Relaxed crystal structures

Mg3Ge (Fm-3m), relaxed in r2SCAN:
{"group": "Fm-3m", "cell": {"a": 6.918}, "sites": [["Mg", "4a", 0, 0, 0], ["Mg", "8c", 0.25, 0.25, 0.25], ["Ge", "4b", 0.5, 0.5, 0.5]]}

Mg3Ge (Fm-3m), relaxed in PBEsol:
{"group": "Fm-3m", "cell": {"a": 6.908}, "sites": [["Mg", "4a", 0, 0, 0], ["Mg", "8c", 0.25, 0.25, 0.25], ["Ge", "4b", 0.5, 0.5, 0.5]]}

Mg2AgGe (Fm-3m), relaxed in r2SCAN:
{"group": "Fm-3m", "cell": {"a": 6.657}, "sites": [["Ag", "4a", 0, 0, 0], ["Mg", "8c", 0.25, 0.25, 0.25], ["Ge", "4b", 0.5, 0.5, 0.5]]}

Sc2AlGe (Fm-3m), relaxed in PBEsol:
{"group": "Fm-3m", "cell": {"a": 6.69}, "sites": [["Al", "4a", 0, 0, 0], ["Sc", "8c", 0.25, 0.25, 0.25], ["Ge", "4b", 0.5, 0.5, 0.5]]}
